Relaxed structures from a DFT study of an adlayer of atomic F on Si-terminated TaSi2(10-12)

They can include metastable forms and reference structures, such as a clean host or a free molecule. Learned potentials proposed many of the starting structures, and made any amorphous part.

A slab (F21Si60Ta27), relaxed in rev-vdW-DF2 with the first 45 atoms held:
108
Lattice="14.3049 0 0 -4.6427 10.6756 0 0 0 22.5" pbc="T T F"
Si 10.787 1.638 6
Si 6.519 2.264 6.038
Si -0.298 5.197 6
Si 9.74 5.822 6.038
Si 2.923 8.755 6
Si -1.344 9.381 6.038
Si 13.721 0.529 6.488
Si 2.636 4.087 6.488
Si 5.857 7.646 6.488
Ta 8.317 0.564 6.88
Si 4.068 1.101 6.86
Ta 11.538 4.123 6.88
Si 7.289 4.66 6.86
Ta 0.454 7.681 6.88
Si 10.509 8.218 6.86
Ta 0.257 3.004 7.31
Ta 3.478 6.563 7.31
Ta 6.698 10.121 7.31
Ta 1.67 0.107 7.74
Ta 4.891 3.665 7.74
Ta 8.112 7.224 7.74
Si 9.069 3.049 7.759
Si -2.015 6.607 7.759
Si 1.205 10.166 7.759
Si 12.182 1.921 8.132
Si 1.098 5.48 8.132
Si 4.319 9.038 8.132
Si 6.761 2.045 8.581
Si 2.493 2.671 8.62
Si 9.981 5.604 8.581
Si 5.714 6.229 8.62
Si -1.103 9.162 8.581
Si 8.935 9.788 8.62
Si 9.695 0.936 9.069
Si -1.389 4.494 9.069
Si 1.831 8.053 9.069
Si 0.042 1.508 9.442
Si 3.263 5.067 9.442
Si 6.483 8.625 9.442
Ta 4.291 0.971 9.461
Ta 7.512 4.53 9.461
Ta 10.733 8.088 9.461
Ta 10.536 3.411 9.891
Ta -0.548 6.97 9.891
Ta 2.672 10.528 9.891
Ta 11.943 0.533 10.335
Si 5.051 3.464 10.317
Ta 0.844 4.031 10.257
Ta 4.082 7.652 10.25
Si -2.833 10.537 10.341
Si 8.279 7.037 10.393
Si 8.157 2.304 10.686
Si 0.304 9.451 10.692
Si 11.377 5.895 10.754
Si 2.743 2.461 11.245
Si 5.955 6.062 11.225
Si 1.713 6.65 11.188
Si 9.172 9.554 11.182
Si 4.958 10.203 11.192
Si 12.764 3.067 11.266
Si 8.954 4.972 11.631
Si -2.16 8.456 11.646
Si 5.64 1.395 11.733
Ta 0.334 1.365 11.959
Ta 3.501 4.995 12.027
Ta 6.703 8.481 12.04
Si 10.281 1.933 12.088
Si -0.792 5.423 12.066
Si 2.485 9 12.088
Ta 6.569 3.832 12.345
Ta 3.29 0.223 12.398
Ta 9.872 7.392 12.5
Ta 7.871 0.829 12.84
Si 1.186 4.315 12.766
Si 4.31 7.356 12.787
Ta 0.117 7.923 12.787
Ta 11.116 4.43 12.909
Si 12.368 0.865 13.073
Si 4.261 2.895 13.244
Si 0.89 10.248 13.447
F 0.786 2.936 13.648
Si 8.723 3.215 13.616
Si 4.544 9.451 13.738
F 7.334 9.951 13.694
Si 7.117 6.957 14.118
F 9.847 9.081 14.145
Si -3.873 10.658 14.06
F 6.683 5.322 14.181
Si 2.715 5.79 14.434
F 8.765 6.727 14.404
F 1.519 7.026 14.42
F -2.241 10.264 14.396
Si -2.728 6.99 14.513
F 3.728 2.169 14.618
Si 12.003 2.579 14.634
F -1.129 7.577 14.578
F 6.439 0.345 14.658
F 8.619 1.907 14.72
F 9.5 4.272 14.671
F -2.342 5.409 14.864
F 4.899 9.449 15.308
F 1.892 4.745 15.36
F 0.36 0.491 15.515
F -1.008 3.005 15.491
F 3.739 6.379 15.526
F 6.683 7.379 15.591
F 10.997 2.063 15.784
F -3.197 7.511 15.945

A slab (F21Si60Ta27), relaxed in rev-vdW-DF2 with the first 45 atoms held:
108
Lattice="14.3049 0 0 -4.6427 10.6756 0 0 0 22.5" pbc="T T F"
Si 10.787 1.638 6
Si 6.519 2.264 6.038
Si -0.298 5.197 6
Si 9.74 5.822 6.038
Si 2.923 8.755 6
Si -1.344 9.381 6.038
Si 13.721 0.529 6.488
Si 2.636 4.087 6.488
Si 5.857 7.646 6.488
Ta 8.317 0.564 6.88
Si 4.068 1.101 6.86
Ta 11.538 4.123 6.88
Si 7.289 4.66 6.86
Ta 0.454 7.681 6.88
Si 10.509 8.218 6.86
Ta 0.257 3.004 7.31
Ta 3.478 6.563 7.31
Ta 6.698 10.121 7.31
Ta 1.67 0.107 7.74
Ta 4.891 3.665 7.74
Ta 8.112 7.224 7.74
Si 9.069 3.049 7.759
Si -2.015 6.607 7.759
Si 1.205 10.166 7.759
Si 12.182 1.921 8.132
Si 1.098 5.48 8.132
Si 4.319 9.038 8.132
Si 6.761 2.045 8.581
Si 2.493 2.671 8.62
Si 9.981 5.604 8.581
Si 5.714 6.229 8.62
Si -1.103 9.162 8.581
Si 8.935 9.788 8.62
Si 9.695 0.936 9.069
Si -1.389 4.494 9.069
Si 1.831 8.053 9.069
Si 0.042 1.508 9.442
Si 3.263 5.067 9.442
Si 6.483 8.625 9.442
Ta 4.291 0.971 9.461
Ta 7.512 4.53 9.461
Ta 10.733 8.088 9.461
Ta 10.536 3.411 9.891
Ta -0.548 6.97 9.891
Ta 2.672 10.528 9.891
Ta 0.86 4.021 10.233
Ta 11.938 0.516 10.339
Ta 4.08 7.657 10.257
Si 5.073 3.442 10.361
Si 8.271 6.998 10.361
Si -2.829 10.543 10.39
Si 8.132 2.336 10.678
Si 11.37 5.878 10.696
Si 0.296 9.453 10.749
Si 12.817 3.091 11.126
Si 2.733 2.415 11.193
Si 5.962 6.023 11.246
Si 1.728 6.665 11.193
Si 9.151 9.595 11.223
Si 4.957 10.233 11.188
Si 5.625 1.354 11.749
Si 8.895 4.954 11.676
Si -2.187 8.46 11.703
Ta 0.299 1.397 11.979
Si 10.236 1.897 11.966
Ta 3.481 4.933 12.03
Ta 6.707 8.462 11.997
Si -0.768 5.445 12.131
Si 2.462 9.05 12.178
Ta 9.73 7.377 12.438
Ta 3.324 0.233 12.5
Ta 6.622 3.791 12.469
Ta 7.932 0.928 12.816
Si 1.166 4.326 12.781
Ta 11.154 4.271 12.799
Si 4.297 7.291 12.756
Ta 0.119 7.906 12.815
Si 12.309 1.511 13.097
Si 4.198 2.896 13.327
Si -2.334 6.614 13.531
Si 4.758 9.388 13.632
F 0.753 2.943 13.675
Si 8.938 3.325 13.972
F 6.679 5.403 14.104
Si 7.187 7.033 14.108
Si 0.632 10.076 14.138
Si -3.982 10.591 14.065
F 9.756 9.012 14.186
F 3.318 1.849 14.303
F 11.794 0.62 14.383
F 5.521 3.015 14.4
F 8.817 6.669 14.4
F 1.526 6.906 14.448
F -2.369 10.141 14.37
F 6.629 0.392 14.519
Si 2.774 5.729 14.455
F 8.931 1.691 14.638
F -1.338 7.366 14.678
Si 11.962 3.803 15.103
F 4.772 9.531 15.234
F 8.521 4.021 15.375
F 2.07 4.64 15.423
F 0.287 0.481 15.511
F 3.8 6.402 15.496
F 6.737 7.421 15.586
F -0.976 4.343 15.738
F 0.174 9.943 15.68
F 11.301 3.006 16.313

A slab (F21Si60Ta27), relaxed in rev-vdW-DF2 with the first 45 atoms held:
108
Lattice="14.3049 0 0 -4.6427 10.6756 0 0 0 22.5" pbc="T T F"
Si 10.787 1.638 6
Si 6.519 2.264 6.038
Si -0.298 5.197 6
Si 9.74 5.822 6.038
Si 2.923 8.755 6
Si -1.344 9.381 6.038
Si 13.721 0.529 6.488
Si 2.636 4.087 6.488
Si 5.857 7.646 6.488
Ta 8.317 0.564 6.88
Si 4.068 1.101 6.86
Ta 11.538 4.123 6.88
Si 7.289 4.66 6.86
Ta 0.454 7.681 6.88
Si 10.509 8.218 6.86
Ta 0.257 3.004 7.31
Ta 3.478 6.563 7.31
Ta 6.698 10.121 7.31
Ta 1.67 0.107 7.74
Ta 4.891 3.665 7.74
Ta 8.112 7.224 7.74
Si 9.069 3.049 7.759
Si -2.015 6.607 7.759
Si 1.205 10.166 7.759
Si 12.182 1.921 8.132
Si 1.098 5.48 8.132
Si 4.319 9.038 8.132
Si 6.761 2.045 8.581
Si 2.493 2.671 8.62
Si 9.981 5.604 8.581
Si 5.714 6.229 8.62
Si -1.103 9.162 8.581
Si 8.935 9.788 8.62
Si 9.695 0.936 9.069
Si -1.389 4.494 9.069
Si 1.831 8.053 9.069
Si 0.042 1.508 9.442
Si 3.263 5.067 9.442
Si 6.483 8.625 9.442
Ta 4.291 0.971 9.461
Ta 7.512 4.53 9.461
Ta 10.733 8.088 9.461
Ta 10.536 3.411 9.891
Ta -0.548 6.97 9.891
Ta 2.672 10.528 9.891
Ta 11.941 0.526 10.322
Si 5.059 3.459 10.332
Ta 0.839 4.028 10.255
Ta 4.089 7.654 10.257
Si 8.278 7.021 10.387
Si -2.829 10.532 10.363
Si 8.165 2.314 10.669
Si 11.379 5.904 10.748
Si 0.291 9.453 10.701
Si 2.741 2.446 11.223
Si 5.972 6.029 11.229
Si 1.715 6.651 11.193
Si 9.172 9.55 11.184
Si 4.967 10.231 11.194
Si 12.765 3.063 11.261
Si 5.615 1.382 11.713
Si 8.927 4.972 11.66
Si -2.166 8.463 11.661
Ta 0.321 1.366 11.966
Si 10.286 1.923 12.023
Ta 3.477 4.974 12.037
Ta 6.703 8.475 12.031
Si -0.792 5.435 12.074
Si 2.476 8.994 12.088
Ta 6.605 3.785 12.373
Ta 3.294 0.239 12.45
Ta 9.863 7.38 12.501
Ta 7.86 0.914 12.833
Si 1.162 4.296 12.767
Si 4.342 7.279 12.779
Ta 0.121 7.922 12.799
Ta 11.1 4.388 12.87
Si 12.33 0.929 13.057
Si 4.274 2.888 13.216
Si 0.92 10.256 13.447
Si 4.527 9.381 13.617
F 0.758 2.92 13.656
F 7.273 10.007 13.667
Si 8.846 3.243 13.893
F 6.629 5.309 14.145
Si 7.119 6.931 14.099
F 9.737 9.067 14.147
Si -3.917 10.619 14.055
F 3.58 1.893 14.382
Si 2.702 5.761 14.443
F 8.754 6.634 14.404
F 1.511 7.005 14.421
F -2.311 10.133 14.38
Si -2.769 7.006 14.517
F 8.835 1.627 14.632
F -1.132 7.479 14.573
F 6.448 0.388 14.656
Si 11.878 2.608 14.719
F 11.763 5.4 14.889
F 4.812 9.551 15.19
F 8.646 4.01 15.307
F 1.885 4.719 15.377
F 0.345 0.486 15.506
F -1.099 3.108 15.479
F 3.722 6.369 15.527
F 6.664 7.38 15.559
F 11.043 1.948 15.922
F -3.19 7.589 15.941

A slab (F24Si60Ta27), relaxed in rev-vdW-DF2 with the first 45 atoms held:
111
Lattice="14.3049 0 0 -4.6427 10.6756 0 0 0 22.5" pbc="T T F"
Si 10.787 1.638 6
Si 6.519 2.264 6.038
Si -0.298 5.197 6
Si 9.74 5.822 6.038
Si 2.923 8.755 6
Si -1.344 9.381 6.038
Si 13.721 0.529 6.488
Si 2.636 4.087 6.488
Si 5.857 7.646 6.488
Ta 8.317 0.564 6.88
Si 4.068 1.101 6.86
Ta 11.538 4.123 6.88
Si 7.289 4.66 6.86
Ta 0.454 7.681 6.88
Si 10.509 8.218 6.86
Ta 0.257 3.004 7.31
Ta 3.478 6.563 7.31
Ta 6.698 10.121 7.31
Ta 1.67 0.107 7.74
Ta 4.891 3.665 7.74
Ta 8.112 7.224 7.74
Si 9.069 3.049 7.759
Si -2.015 6.607 7.759
Si 1.205 10.166 7.759
Si 12.182 1.921 8.132
Si 1.098 5.48 8.132
Si 4.319 9.038 8.132
Si 6.761 2.045 8.581
Si 2.493 2.671 8.62
Si 9.981 5.604 8.581
Si 5.714 6.229 8.62
Si -1.103 9.162 8.581
Si 8.935 9.788 8.62
Si 9.695 0.936 9.069
Si -1.389 4.494 9.069
Si 1.831 8.053 9.069
Si 0.042 1.508 9.442
Si 3.263 5.067 9.442
Si 6.483 8.625 9.442
Ta 4.291 0.971 9.461
Ta 7.512 4.53 9.461
Ta 10.733 8.088 9.461
Ta 10.536 3.411 9.891
Ta -0.548 6.97 9.891
Ta 2.672 10.528 9.891
Ta 11.935 0.533 10.333
Si 5.031 3.44 10.345
Ta 0.838 4.075 10.282
Ta 4.09 7.655 10.304
Si -2.815 10.554 10.349
Si 8.283 7.017 10.365
Si 8.181 2.353 10.734
Si 11.345 5.896 10.745
Si 0.292 9.454 10.704
Si 2.753 2.481 11.196
Si 5.948 6.031 11.157
Si 1.733 6.664 11.189
Si 9.201 9.585 11.171
Si 12.775 3.055 11.255
Si 4.921 10.236 11.26
Si 8.933 4.92 11.621
Si -2.214 8.494 11.646
Si 5.682 1.377 11.691
Ta 6.762 8.491 11.925
Ta 0.361 1.379 11.962
Ta 3.55 4.931 11.99
Si -0.848 5.423 12.046
Si 10.308 1.928 12.111
Si 2.454 9.008 12.112
Ta 3.342 0.228 12.395
Ta 6.646 3.855 12.397
Ta 9.82 7.364 12.476
Ta 0.064 7.959 12.799
Ta 7.911 0.989 12.896
Ta 11.103 4.38 12.868
Si 1.209 4.465 12.869
Si 12.392 0.716 13.005
Si 4.489 8.036 12.994
Si 7.054 6.354 13.527
F 3.984 6.456 13.547
F 0.761 2.994 13.634
F 7.335 9.816 13.626
Si 1.004 10.256 13.648
Si -3.861 10.613 14.041
F 3.442 1.795 14.102
Si 3.919 3.417 14.07
F 9.819 9.044 14.127
F 8.613 6.643 14.26
F -2.255 10.156 14.353
Si 11.956 2.452 14.524
F 5.505 3.11 14.485
Si 8.032 3.653 14.539
Si -2.873 6.905 14.518
F -1.367 7.668 14.549
F 9.637 4.169 14.585
Si 4.149 9.833 14.605
Si 1.209 6.571 14.739
F 11.94 5.352 14.828
F 8.206 2.004 14.902
F 6.234 6.452 14.927
F 5.578 0.189 15.154
F 0.395 0.451 15.499
F -1.107 2.833 15.471
F 3.32 3.871 15.479
F 5.474 9.934 15.504
F 10.837 1.997 15.594
F 2.548 6.606 15.59
F 0.244 5.707 15.685
F 3.073 9.244 15.66
F 7.603 4.159 15.987
F 10.904 7.335 15.957

A slab (F24Si60Ta27), relaxed in rev-vdW-DF2 with the first 45 atoms held:
111
Lattice="14.3049 0 0 -4.6427 10.6756 0 0 0 22.5" pbc="T T F"
Si 10.787 1.638 6
Si 6.519 2.264 6.038
Si -0.298 5.197 6
Si 9.74 5.822 6.038
Si 2.923 8.755 6
Si -1.344 9.381 6.038
Si 13.721 0.529 6.488
Si 2.636 4.087 6.488
Si 5.857 7.646 6.488
Ta 8.317 0.564 6.88
Si 4.068 1.101 6.86
Ta 11.538 4.123 6.88
Si 7.289 4.66 6.86
Ta 0.454 7.681 6.88
Si 10.509 8.218 6.86
Ta 0.257 3.004 7.31
Ta 3.478 6.563 7.31
Ta 6.698 10.121 7.31
Ta 1.67 0.107 7.74
Ta 4.891 3.665 7.74
Ta 8.112 7.224 7.74
Si 9.069 3.049 7.759
Si -2.015 6.607 7.759
Si 1.205 10.166 7.759
Si 12.182 1.921 8.132
Si 1.098 5.48 8.132
Si 4.319 9.038 8.132
Si 6.761 2.045 8.581
Si 2.493 2.671 8.62
Si 9.981 5.604 8.581
Si 5.714 6.229 8.62
Si -1.103 9.162 8.581
Si 8.935 9.788 8.62
Si 9.695 0.936 9.069
Si -1.389 4.494 9.069
Si 1.831 8.053 9.069
Si 0.042 1.508 9.442
Si 3.263 5.067 9.442
Si 6.483 8.625 9.442
Ta 4.291 0.971 9.461
Ta 7.512 4.53 9.461
Ta 10.733 8.088 9.461
Ta 10.536 3.411 9.891
Ta -0.548 6.97 9.891
Ta 2.672 10.528 9.891
Ta 11.926 0.512 10.283
Si 5.026 3.439 10.344
Ta 0.847 4.08 10.286
Ta 4.093 7.652 10.3
Si 8.28 7.019 10.35
Si -2.824 10.555 10.352
Si 8.176 2.357 10.736
Si 11.35 5.888 10.724
Si 0.295 9.459 10.694
Si 2.752 2.476 11.192
Si 5.949 6.04 11.173
Si 1.738 6.664 11.186
Si 9.186 9.612 11.193
Si 4.928 10.238 11.25
Si 12.806 3.074 11.25
Si 8.919 4.93 11.618
Si 5.679 1.376 11.694
Si -2.229 8.481 11.656
Ta 6.775 8.518 11.922
Ta 0.343 1.382 11.978
Ta 3.551 4.931 11.983
Si 10.351 1.885 12.077
Si -0.851 5.435 12.105
Si 2.468 9.008 12.101
Ta 3.341 0.218 12.399
Ta 6.637 3.854 12.397
Ta 9.768 7.366 12.421
Ta 11.135 4.372 12.844
Ta 0.083 7.98 12.784
Ta 7.915 0.976 12.887
Si 1.215 4.512 12.904
Si 12.393 0.872 13.013
Si 4.506 8.033 12.994
Si 7.114 6.391 13.513
F 4 6.458 13.548
F 0.804 2.981 13.605
F 7.265 10.004 13.601
Si 1.02 10.267 13.632
Si -3.855 10.568 14.039
F 3.444 1.787 14.092
Si 3.902 3.418 14.064
F 9.866 8.989 14.146
Si -2.701 6.521 14.171
F 8.673 6.622 14.257
F -2.234 10.147 14.342
F -1.386 7.586 14.418
F 5.493 3.133 14.476
Si 8.036 3.637 14.52
F 9.628 4.157 14.522
Si 4.127 9.822 14.596
F 12.167 1.472 14.746
Si 1.203 6.665 14.782
F 8.342 1.998 14.87
F 6.287 6.464 14.911
Si 12.17 3.269 15.037
F 5.623 0.231 15.129
F 0.414 0.431 15.494
F 3.301 3.849 15.479
F 5.426 10.048 15.516
F -0.668 3.383 15.646
F 2.563 6.565 15.594
F 11.121 6.574 15.705
F 3.071 9.201 15.654
F 0.168 5.987 15.803
F 7.611 4.11 15.978
F 11.229 3.184 16.325

A slab (F24Si60Ta27), relaxed in rev-vdW-DF2 with the first 45 atoms held:
111
Lattice="14.3049 0 0 -4.6427 10.6756 0 0 0 22.5" pbc="T T F"
Si 10.787 1.638 6
Si 6.519 2.264 6.038
Si -0.298 5.197 6
Si 9.74 5.822 6.038
Si 2.923 8.755 6
Si -1.344 9.381 6.038
Si 13.721 0.529 6.488
Si 2.636 4.087 6.488
Si 5.857 7.646 6.488
Ta 8.317 0.564 6.88
Si 4.068 1.101 6.86
Ta 11.538 4.123 6.88
Si 7.289 4.66 6.86
Ta 0.454 7.681 6.88
Si 10.509 8.218 6.86
Ta 0.257 3.004 7.31
Ta 3.478 6.563 7.31
Ta 6.698 10.121 7.31
Ta 1.67 0.107 7.74
Ta 4.891 3.665 7.74
Ta 8.112 7.224 7.74
Si 9.069 3.049 7.759
Si -2.015 6.607 7.759
Si 1.205 10.166 7.759
Si 12.182 1.921 8.132
Si 1.098 5.48 8.132
Si 4.319 9.038 8.132
Si 6.761 2.045 8.581
Si 2.493 2.671 8.62
Si 9.981 5.604 8.581
Si 5.714 6.229 8.62
Si -1.103 9.162 8.581
Si 8.935 9.788 8.62
Si 9.695 0.936 9.069
Si -1.389 4.494 9.069
Si 1.831 8.053 9.069
Si 0.042 1.508 9.442
Si 3.263 5.067 9.442
Si 6.483 8.625 9.442
Ta 4.291 0.971 9.461
Ta 7.512 4.53 9.461
Ta 10.733 8.088 9.461
Ta 10.536 3.411 9.891
Ta -0.548 6.97 9.891
Ta 2.672 10.528 9.891
Ta 11.925 0.524 10.307
Ta 0.866 4.123 10.337
Si 8.272 7.022 10.348
Ta 4.074 7.668 10.333
Si 5.043 3.437 10.35
Si -2.811 10.575 10.363
Si 8.154 2.331 10.73
Si 11.379 5.868 10.711
Si 0.328 9.472 10.719
Si 2.745 2.45 11.161
Si 12.798 3.094 11.229
Si 5.933 6.021 11.178
Si 9.196 9.602 11.196
Si 1.7 6.693 11.28
Si 4.893 10.215 11.256
Si 5.694 1.371 11.631
Si 8.93 4.933 11.618
Si -2.197 8.508 11.606
Ta 6.775 8.506 11.934
Ta 0.346 1.38 12.004
Ta 3.522 4.894 11.95
Si 10.254 1.916 12.114
Si 2.423 9.102 12.145
Si -0.839 5.495 12.163
Ta 3.418 0.225 12.437
Ta 6.656 3.859 12.409
Ta 9.797 7.357 12.413
Si 12.317 0.74 12.88
Ta 7.89 0.931 12.902
Ta 11.109 4.373 12.875
Ta 0.028 8.112 12.873
Si 4.518 7.86 12.965
Si 1.231 4.526 13.088
Si 7.192 6.382 13.506
F 0.878 2.881 13.602
F 4.036 6.344 13.613
Si -2.318 6.777 13.662
F 7.24 9.934 13.672
Si 3.887 3.412 14.033
F 3.634 1.721 14.061
F 9.942 8.938 14.144
Si -3.883 10.552 14.069
F 8.778 6.587 14.247
Si 4.191 9.664 14.375
F -2.24 10.29 14.377
F 6.224 0.537 14.516
Si 12.147 2.609 14.519
F 5.487 3.324 14.486
Si 8.088 3.56 14.534
F 9.68 4.106 14.569
F -1.565 7.905 14.643
Si 0.991 6.344 14.653
Si 1.045 9.609 14.701
F 8.424 1.946 14.89
F 11.717 5.628 14.857
F 6.394 6.464 14.923
F -0.884 2.9 15.443
F 3.214 3.733 15.446
F 2.637 9.208 15.366
F 0.293 0.333 15.524
F 11.157 1.845 15.541
F 2.335 6.508 15.522
F 5.119 9.661 15.682
F -0.076 5.878 15.767
F 7.641 4.04 15.986
F 0.3 9.746 16.107

A slab (F24Si60Ta27), relaxed in rev-vdW-DF2 with the first 45 atoms held:
111
Lattice="14.3049 0 0 -4.6427 10.6756 0 0 0 22.5" pbc="T T F"
Si 10.787 1.638 6
Si 6.519 2.264 6.038
Si -0.298 5.197 6
Si 9.74 5.822 6.038
Si 2.923 8.755 6
Si -1.344 9.381 6.038
Si 13.721 0.529 6.488
Si 2.636 4.087 6.488
Si 5.857 7.646 6.488
Ta 8.317 0.564 6.88
Si 4.068 1.101 6.86
Ta 11.538 4.123 6.88
Si 7.289 4.66 6.86
Ta 0.454 7.681 6.88
Si 10.509 8.218 6.86
Ta 0.257 3.004 7.31
Ta 3.478 6.563 7.31
Ta 6.698 10.121 7.31
Ta 1.67 0.107 7.74
Ta 4.891 3.665 7.74
Ta 8.112 7.224 7.74
Si 9.069 3.049 7.759
Si -2.015 6.607 7.759
Si 1.205 10.166 7.759
Si 12.182 1.921 8.132
Si 1.098 5.48 8.132
Si 4.319 9.038 8.132
Si 6.761 2.045 8.581
Si 2.493 2.671 8.62
Si 9.981 5.604 8.581
Si 5.714 6.229 8.62
Si -1.103 9.162 8.581
Si 8.935 9.788 8.62
Si 9.695 0.936 9.069
Si -1.389 4.494 9.069
Si 1.831 8.053 9.069
Si 0.042 1.508 9.442
Si 3.263 5.067 9.442
Si 6.483 8.625 9.442
Ta 4.291 0.971 9.461
Ta 7.512 4.53 9.461
Ta 10.733 8.088 9.461
Ta 10.536 3.411 9.891
Ta -0.548 6.97 9.891
Ta 2.672 10.528 9.891
Ta 11.926 0.526 10.33
Ta 0.847 4.111 10.341
Ta 4.075 7.673 10.332
Si 5.037 3.427 10.351
Si 8.28 7.01 10.366
Si -2.801 10.55 10.361
Si 8.154 2.343 10.744
Si 11.36 5.897 10.735
Si 0.309 9.473 10.723
Si 2.741 2.445 11.183
Si 5.931 6.008 11.151
Si 1.711 6.694 11.248
Si 9.202 9.572 11.168
Si 12.769 3.082 11.261
Si 4.907 10.23 11.276
Si 5.676 1.366 11.641
Si 8.93 4.918 11.63
Si -2.231 8.483 11.645
Ta 6.762 8.475 11.927
Ta 0.351 1.354 11.964
Ta 3.527 4.89 11.968
Si 10.257 1.948 12.12
Si -0.846 5.488 12.106
Si 2.404 9.106 12.147
Ta 3.393 0.213 12.444
Ta 6.644 3.852 12.412
Ta 9.812 7.356 12.48
Si 12.404 0.592 12.926
Ta 7.877 0.934 12.902
Ta 11.127 4.443 12.877
Ta 0.037 8.072 12.85
Si 1.198 4.441 13
Si 4.502 7.887 12.963
Si 7.052 6.34 13.53
F 4.011 6.352 13.579
F 0.736 2.91 13.675
F 7.3 9.786 13.695
Si 3.887 3.381 14.043
Si -3.883 10.623 14.044
F 3.578 1.696 14.089
Si 11.739 2.348 14.223
F 9.811 9.059 14.166
F 8.608 6.656 14.26
Si 4.158 9.675 14.385
F -2.277 10.199 14.393
F 6.206 0.524 14.518
F 5.479 3.235 14.495
Si 8.067 3.602 14.539
F 9.639 4.21 14.603
Si 1.06 6.323 14.578
Si -2.911 6.925 14.555
F -1.447 7.729 14.591
Si 1.017 9.596 14.689
F 8.443 1.987 14.874
F 11.887 5.368 14.865
F 6.251 6.428 14.945
F 3.214 3.732 15.45
F 2.621 9.198 15.364
F 0.339 0.53 15.474
F 2.391 6.486 15.465
F 11.133 1.999 15.675
F 0.041 5.733 15.683
F 5.102 9.691 15.683
F 7.597 4.045 15.996
F 10.826 7.335 15.985
F 0.283 9.725 16.104

A slab (F30Si60Ta27), relaxed in rev-vdW-DF2 with the first 45 atoms held:
117
Lattice="14.3049 0 0 -4.6427 10.6756 0 0 0 22.5" pbc="T T F"
Si 10.787 1.638 6
Si 6.519 2.264 6.038
Si -0.298 5.197 6
Si 9.74 5.822 6.038
Si 2.923 8.755 6
Si -1.344 9.381 6.038
Si 13.721 0.529 6.488
Si 2.636 4.087 6.488
Si 5.857 7.646 6.488
Ta 8.317 0.564 6.88
Si 4.068 1.101 6.86
Ta 11.538 4.123 6.88
Si 7.289 4.66 6.86
Ta 0.454 7.681 6.88
Si 10.509 8.218 6.86
Ta 0.257 3.004 7.31
Ta 3.478 6.563 7.31
Ta 6.698 10.121 7.31
Ta 1.67 0.107 7.74
Ta 4.891 3.665 7.74
Ta 8.112 7.224 7.74
Si 9.069 3.049 7.759
Si -2.015 6.607 7.759
Si 1.205 10.166 7.759
Si 12.182 1.921 8.132
Si 1.098 5.48 8.132
Si 4.319 9.038 8.132
Si 6.761 2.045 8.581
Si 2.493 2.671 8.62
Si 9.981 5.604 8.581
Si 5.714 6.229 8.62
Si -1.103 9.162 8.581
Si 8.935 9.788 8.62
Si 9.695 0.936 9.069
Si -1.389 4.494 9.069
Si 1.831 8.053 9.069
Si 0.042 1.508 9.442
Si 3.263 5.067 9.442
Si 6.483 8.625 9.442
Ta 4.291 0.971 9.461
Ta 7.512 4.53 9.461
Ta 10.733 8.088 9.461
Ta 10.536 3.411 9.891
Ta -0.548 6.97 9.891
Ta 2.672 10.528 9.891
Ta 11.92 0.507 10.265
Ta 0.844 4.061 10.336
Ta 4.064 7.639 10.32
Si 5.072 3.412 10.398
Si 8.273 6.966 10.426
Si -2.815 10.521 10.411
Si 8.214 2.312 10.696
Si 11.348 5.917 10.674
Si 0.336 9.463 10.704
Si 2.773 2.377 11.148
Si 12.754 2.977 11.215
Si 5.956 5.927 11.183
Si 9.177 9.452 11.177
Si 1.727 6.671 11.301
Si 4.897 10.174 11.282
Si 5.737 1.274 11.61
Si 8.883 4.834 11.62
Si -2.153 8.42 11.644
Si -0.919 5.304 11.799
Ta 0.168 1.302 12.084
Si 10.302 1.969 12.07
Si 2.385 9.207 12.104
Ta 3.434 4.843 12.181
Ta 6.644 8.394 12.172
Ta 3.478 0.167 12.45
Ta 6.686 3.704 12.436
Ta 9.957 7.216 12.507
Si 7.703 10.669 12.732
Ta 11.086 4.473 12.774
Ta 7.982 0.982 12.88
Si 4.467 7.142 12.88
Ta 0.097 8.169 12.924
Si 1.594 3.219 13.053
F -0.49 6.053 13.282
F 3.535 8.046 13.933
F 4.045 1.602 14.023
F 6.921 5.206 13.995
F 10.09 8.862 13.983
Si 7.273 6.871 14.12
Si -3.876 10.536 14.098
Si 13.299 2.3 14.221
Si 4.19 3.317 14.233
F 12.608 3.856 14.174
F 5.879 3.074 14.331
F -2.214 10.328 14.345
Si 2.253 5.747 14.403
F 8.925 6.57 14.365
F 1.294 7.163 14.424
F 4.689 10.603 14.37
F 6.648 0.552 14.619
F 11.879 1.591 14.613
F 1.997 2.663 14.58
F 9.997 3.967 14.608
Si 5.801 9.34 14.603
F -1.304 7.897 14.701
Si -2.579 6.776 14.916
Si 0.976 9.908 14.918
Si 8.815 2.746 14.962
F 1.042 4.869 15.033
F 7.013 9.944 15.465
F -4.339 10.659 15.614
F -0.346 2.489 15.653
F 3.172 6.059 15.666
F 6.912 6.976 15.67
F 4.027 3.495 15.803
F -1.822 5.692 15.807
F 4.991 8.62 15.771
F 7.875 3.649 15.891
F 1.947 9.103 15.89
F -0.072 10.565 15.927
F 9.634 1.897 16.036
F 10.857 7.548 16.01
